Relaxed structures from a DFT study of a 3-layer stack of MoSe2 in AbA BcB CaC stacking; sites lettered from the bottom, anions in capitals

They can include metastable forms, forms that only their symmetry keeps from distorting, and reference structures, such as a clean host or a free molecule. Many lattices were held, and may come from another functional.

A free-standing sheet (3 Mo and 6 Se atoms), relaxed in optB86b-vdW:
9
Lattice="2.8502 -1.6456 0 2.8502 1.6456 0 0 0 31" pbc="T T F"
Se 0 0 7.29
Mo 1.9 0 8.968
Se 0 0 10.65
Se 1.9 0 13.82
Mo 3.8 0 15.499
Se 1.9 0 17.181
Se 3.8 0 20.351
Mo 0 0 22.031
Se 3.8 0 23.711
